Relaxed structures from a DFT study of Cu substituting for Ni at the Σ3 (111)[1-10] symmetric tilt grain boundary in CsCl-type NiAl

They can include metastable forms and reference structures, such as a clean host or a free molecule. Learned potentials proposed many of the starting structures, and made any amorphous part.

A bicrystal and its third vector (Al64CuNi63), relaxed in r2SCAN:
128
Lattice="8.0999 0 0 4.05 7.0148 0 0 0 27.1366" pbc="T T T"
Al 1.015 0.587 0
Al 5.065 0.586 0
Al 3.04 4.094 0
Al 7.09 4.094 0
Ni 5.065 2.925 1.181
Ni 9.115 2.924 1.181
Ni 7.089 6.432 1.181
Ni 11.14 6.432 1.181
Al 3.04 1.756 1.758
Al 7.09 1.756 1.758
Al 5.065 5.263 1.758
Al 9.115 5.263 1.757
Ni 1.015 0.587 2.579
Ni 5.065 0.586 2.579
Ni 3.04 4.094 2.579
Ni 7.09 4.094 2.579
Al 5.067 2.926 3.525
Al 9.117 2.927 3.524
Al 7.093 6.433 3.524
Al 11.142 6.433 3.524
Ni 3.043 1.757 4.288
Ni 7.094 1.757 4.288
Ni 5.068 5.265 4.288
Ni 9.118 5.265 4.288
Al 1.019 0.588 5.108
Al 5.069 0.59 5.112
Al 3.045 4.095 5.112
Al 7.093 4.095 5.112
Ni 5.07 2.927 5.981
Ni 9.12 2.926 5.976
Ni 7.094 6.436 5.976
Ni 11.146 6.436 5.976
Al 3.046 1.759 6.781
Al 7.093 1.759 6.781
Al 5.07 5.264 6.781
Al 9.119 5.265 6.771
Ni 1.019 0.589 7.57
Ni 5.069 0.584 7.587
Ni 3.04 4.099 7.587
Ni 7.099 4.099 7.587
Al 5.07 2.927 8.449
Al 9.12 2.924 8.452
Al 7.092 6.437 8.452
Al 11.148 6.436 8.452
Ni 9.12 5.266 9.242
Ni 3.044 1.758 9.275
Ni 7.097 1.758 9.274
Ni 5.07 5.267 9.274
Al 1.021 0.59 10.015
Al 5.071 0.581 10.039
Al 3.039 4.102 10.039
Al 7.104 4.102 10.039
Ni 5.073 2.929 10.966
Ni 9.123 2.913 11.006
Ni 7.084 6.445 11.006
Ni 11.163 6.445 11.006
Al 3.083 1.78 11.786
Al 7.064 1.78 11.786
Al 5.073 5.228 11.786
Al 9.123 5.268 11.775
Cu 1.023 0.591 12.42
Ni 5.074 0.588 12.388
Ni 3.045 4.101 12.388
Ni 7.102 4.101 12.388
Al 5.073 2.929 13.571
Al 9.123 2.979 13.588
Al 7.141 6.412 13.588
Al 11.105 6.412 13.588
Ni 1.024 0.592 14.759
Ni 5.074 0.591 14.759
Ni 3.048 4.099 14.759
Ni 7.1 4.099 14.759
Al 3.048 1.76 15.326
Al 7.099 1.76 15.326
Al 5.073 5.269 15.326
Al 9.123 5.268 15.361
Ni 5.073 2.93 16.149
Ni 9.123 2.922 16.158
Ni 7.092 6.44 16.158
Ni 11.154 6.44 16.158
Al 1.021 0.59 17.105
Al 5.071 0.59 17.101
Al 3.046 4.098 17.101
Al 7.097 4.098 17.101
Ni 3.046 1.759 17.861
Ni 7.095 1.759 17.861
Ni 5.07 5.265 17.861
Ni 9.12 5.266 17.877
Al 5.07 2.928 18.686
Al 9.12 2.926 18.69
Al 7.094 6.436 18.69
Al 11.146 6.436 18.69
Ni 1.019 0.589 19.556
Ni 5.069 0.59 19.552
Ni 3.045 4.096 19.552
Ni 7.093 4.096 19.552
Al 3.045 1.758 20.356
Al 7.094 1.758 20.356
Al 5.069 5.265 20.356
Al 9.119 5.266 20.36
Ni 5.07 2.928 21.159
Ni 9.12 2.927 21.162
Ni 7.094 6.435 21.162
Ni 11.146 6.435 21.162
Al 1.019 0.589 22.026
Al 5.069 0.589 22.024
Al 3.044 4.096 22.024
Al 7.094 4.096 22.024
Ni 3.044 1.758 22.848
Ni 7.093 1.758 22.848
Ni 5.068 5.265 22.848
Ni 9.118 5.265 22.849
Al 5.067 2.926 23.612
Al 9.117 2.926 23.613
Al 7.092 6.433 23.613
Al 11.142 6.433 23.613
Ni 1.015 0.587 24.558
Ni 5.065 0.587 24.557
Ni 3.041 4.094 24.556
Ni 7.09 4.094 24.556
Al 3.04 1.756 25.38
Al 7.09 1.756 25.38
Al 5.065 5.263 25.38
Al 9.115 5.263 25.38
Ni 5.065 2.925 25.955
Ni 9.115 2.925 25.955
Ni 7.09 6.432 25.955
Ni 11.14 6.432 25.955

A bicrystal and its third vector (Al32CuNi31), relaxed in r2SCAN:
64
Lattice="4.05 0 0.0003 0 7.0148 0.0002 0.002 0.0008 27.1553" pbc="T T T"
Al 1.014 0.589 0
Al 3.038 4.096 0
Ni 1.013 2.926 1.18
Ni 3.039 6.435 1.18
Al 3.038 1.758 1.758
Al 1.014 5.265 1.756
Ni 1.014 0.589 2.578
Ni 3.039 4.097 2.578
Al 1.015 2.928 3.524
Al 3.04 6.434 3.523
Ni 3.04 1.757 4.286
Ni 1.016 5.265 4.285
Al 1.016 0.59 5.107
Al 3.041 4.095 5.111
Ni 1.017 2.926 5.981
Ni 3.042 6.435 5.976
Al 3.041 1.759 6.78
Al 1.017 5.263 6.769
Ni 1.015 0.583 7.573
Ni 3.042 4.101 7.588
Al 1.017 2.923 8.452
Al 3.042 6.437 8.456
Ni 1.017 5.266 9.24
Ni 3.042 1.755 9.274
Al 1.018 0.58 10.019
Al 3.043 4.104 10.04
Ni 1.02 2.911 10.991
Ni 3.045 6.453 11.036
Al 3.045 1.798 11.763
Al 1.02 5.226 11.754
Cu 1.02 0.582 12.431
Ni 3.045 4.1 12.398
Al 1.02 2.976 13.599
Al 3.045 6.381 13.62
Ni 1.02 0.584 14.778
Ni 3.045 4.092 14.779
Al 3.045 1.754 15.34
Al 1.02 5.263 15.374
Ni 1.019 2.917 16.168
Ni 3.045 6.438 16.178
Al 1.019 0.586 17.124
Al 3.044 4.094 17.121
Ni 3.044 1.758 17.878
Ni 1.019 5.263 17.892
Al 1.019 2.925 18.707
Al 3.045 6.434 18.71
Ni 1.02 0.589 19.575
Ni 3.044 4.094 19.571
Al 3.045 1.757 20.374
Al 1.02 5.264 20.378
Ni 1.02 2.926 21.179
Ni 3.046 6.434 21.182
Al 1.019 0.588 22.044
Al 3.044 4.096 22.043
Ni 3.044 1.758 22.867
Ni 1.018 5.264 22.868
Al 1.018 2.928 23.63
Al 3.043 6.435 23.631
Ni 1.018 0.591 24.576
Ni 3.041 4.098 24.575
Al 3.043 1.759 25.399
Al 1.017 5.266 25.399
Ni 1.018 2.928 25.971
Ni 3.042 6.435 25.972

A bicrystal and its third vector (Al16CuNi15), relaxed in r2SCAN:
32
Lattice="4.05 0 0.0005 2.025 3.5074 0.0005 0.0037 0.0017 27.2112" pbc="T T T"
Al 1.015 0.59 -0.001
Ni 5.065 2.929 1.179
Al 3.04 1.76 1.759
Ni 1.016 0.591 2.575
Al 5.067 2.928 3.525
Ni 3.042 1.759 4.283
Al 1.018 0.59 5.108
Ni 5.07 2.928 5.985
Al 3.044 1.759 6.767
Ni 1.019 0.589 7.583
Al 5.069 2.927 8.465
Ni 3.044 1.757 9.238
Al 1.021 0.588 10.03
Ni 5.073 2.927 11.062
Al 3.048 1.758 11.71
Cu 1.023 0.589 12.463
Al 5.072 2.929 13.68
Ni 1.021 0.592 14.827
Al 3.046 1.761 15.418
Ni 5.07 2.93 16.223
Al 1.02 0.592 17.176
Ni 3.045 1.762 17.94
Al 5.071 2.931 18.76
Ni 1.022 0.594 19.629
Al 3.047 1.763 20.43
Ni 5.072 2.932 21.232
Al 1.022 0.594 22.1
Ni 3.047 1.763 22.92
Al 5.072 2.932 23.684
Ni 1.022 0.594 24.632
Al 3.047 1.763 25.451
Ni 5.072 2.932 26.026
